Relaxed surfaces of Ta4C3N (Pm-3m)

Miller indices refer to the conventional cell with roughly a = 4.5 Å. A slab's termination, or an adsorbate's site, needn't be the most stable one. Unless it was free, the lattice is the bulk crystal's, which may come from another functional.

A (100) slab (6 C, 2 N and 8 Ta atoms), relaxed in RPBE with the first 8 atoms held:
16
Lattice="4.4808 0 0 0 4.4808 0 0 0 21.6212" pbc="T T F"
C 2.24 0 6.109
C 0 2.24 6.109
Ta 0 0 6.325
Ta 2.24 2.24 6.328
C 0 0 8.44
Ta 2.24 0 8.44
Ta 0 2.24 8.44
N 2.24 2.24 8.44
Ta 0 0 10.622
C 2.24 0 10.688
C 0 2.24 10.688
Ta 2.24 2.24 10.741
Ta 2.24 0 12.787
Ta 0 2.24 12.787
N 2.24 2.24 12.972
C 0 0 13.06

A (100) slab (6 C, 2 N and 8 Ta atoms), relaxed in RPBE with the first 8 atoms held:
16
Lattice="4.4808 0 0 0 4.4808 0 0 0 21.6212" pbc="T T F"
C 0 0 6.059
N 2.24 2.24 6.184
Ta 2.24 0 6.342
Ta 0 2.24 6.342
Ta 0 0 8.44
C 2.24 0 8.44
C 0 2.24 8.44
Ta 2.24 2.24 8.44
C 0 0 10.693
Ta 2.24 0 10.663
Ta 0 2.24 10.663
N 2.24 2.24 10.683
Ta 0 0 12.797
Ta 2.24 2.24 12.791
C 2.24 0 13.005
C 0 2.24 13.005

A (100) slab with N added as an adsorbate (12 C, 5 N and 16 Ta atoms), relaxed in RPBE with the first 16 atoms held:
33
Lattice="4.4808 4.4808 0 -4.4808 4.4808 0 0 0 21.6212" pbc="T T F"
C 0 0 6.059
C 0 4.481 6.059
N -2.24 2.24 6.184
N 2.24 2.24 6.184
Ta 0 2.24 6.342
Ta -2.24 4.481 6.342
Ta 2.24 4.481 6.342
Ta 0 6.721 6.342
Ta 0 0 8.44
Ta -2.24 2.24 8.44
C 0 2.24 8.44
Ta 2.24 2.24 8.44
C -2.24 4.481 8.44
Ta 0 4.481 8.44
C 2.24 4.481 8.44
C 0 6.721 8.44
Ta 2.276 4.446 10.633
Ta -2.258 4.501 10.611
Ta -0.035 6.761 10.621
C 0.008 0.011 10.697
Ta 0.026 2.224 10.65
C 0.011 4.483 10.679
N -2.239 6.711 10.703
N 2.237 6.721 10.683
Ta -2.258 2.279 12.765
Ta -0.054 4.518 12.762
C 0.04 6.691 12.849
Ta 2.221 2.229 12.872
Ta -4.469 4.48 12.868
C 0.002 2.254 13.008
C -2.261 4.501 12.998
C 2.146 4.615 13.44
N 2.904 3.79 14.181

A (100) slab with N added as an adsorbate (12 C, 5 N and 16 Ta atoms), relaxed in RPBE with the first 16 atoms held:
33
Lattice="4.4808 4.4808 0 -4.4808 4.4808 0 0 0 21.6212" pbc="T T F"
C 0 2.24 6.109
C -2.24 4.481 6.109
C 2.24 4.481 6.109
C 0 6.721 6.109
Ta 0 0 6.325
Ta -2.24 2.24 6.328
Ta 2.24 2.24 6.328
Ta 0 4.481 6.325
C 0 0 8.44
N -2.24 2.24 8.44
Ta 0 2.24 8.44
N 2.24 2.24 8.44
Ta -2.24 4.481 8.44
C 0 4.481 8.44
Ta 2.24 4.481 8.44
Ta 0 6.721 8.44
Ta 0.015 4.496 10.611
Ta 4.461 4.461 10.575
C 0.005 2.231 10.687
Ta 2.255 2.255 10.652
C -2.25 4.486 10.687
C 2.241 4.479 10.707
C -0.002 6.722 10.707
Ta 2.229 6.71 10.762
N 2.193 2.193 12.798
Ta -0.002 2.289 12.774
Ta -2.192 4.479 12.774
Ta 2.217 4.484 12.866
Ta 0.003 6.698 12.866
N -2.241 2.24 13.046
C 0.024 4.505 13.041
C 0.136 0.136 13.484
N 3.791 3.791 14.162

A (100) slab (12 C, 4 N and 16 Ta atoms), relaxed in RPBE with the first 16 atoms held:
32
Lattice="4.4808 4.4808 0 -4.4808 4.4808 0 0 0 21.6212" pbc="T T F"
C 0 2.24 6.109
C -2.24 4.481 6.109
C 2.24 4.481 6.109
C 0 6.721 6.109
Ta 0 0 6.325
Ta -2.24 2.24 6.328
Ta 2.24 2.24 6.328
Ta 0 4.481 6.325
C 0 0 8.44
N -2.24 2.24 8.44
Ta 0 2.24 8.44
N 2.24 2.24 8.44
Ta -2.24 4.481 8.44
C 0 4.481 8.44
Ta 2.24 4.481 8.44
Ta 0 6.721 8.44
Ta 0 4.48 10.603
Ta 4.479 4.479 10.604
C 0.001 2.24 10.689
Ta 2.243 2.243 10.681
C -2.241 4.481 10.689
C 2.24 4.481 10.687
C 0 6.721 10.687
Ta 2.238 6.719 10.732
Ta -0.01 2.24 12.778
Ta -2.241 4.47 12.778
Ta 2.24 4.49 12.779
Ta 0.009 6.721 12.779
N 2.239 2.239 12.923
N -2.241 2.24 12.986
C 0 4.481 13.057
C 4.48 4.48 13.057
